Relaxed structures: Sc2AlAs3

In Sc2AlAs3, every As atom was replaced by P or Bi. Each began in the structure of Sc2AlAs3, and the atoms and the lattice relaxed within its symmetry.

Sc2AlP3 (P-6m2), held on the lattice of Sc2AlAs3, relaxed in PBEsol (GPAW):
{"group": "P-6m2", "cell": {"a": 3.781, "c": 9.558}, "sites": [["Al", "1f", "2/3", "1/3", 0.5], ["P", "1a", 0, 0, 0], ["P", "2h", "1/3", "2/3", 0.34], ["Sc", "2i", "2/3", "1/3", 0.1717]]}
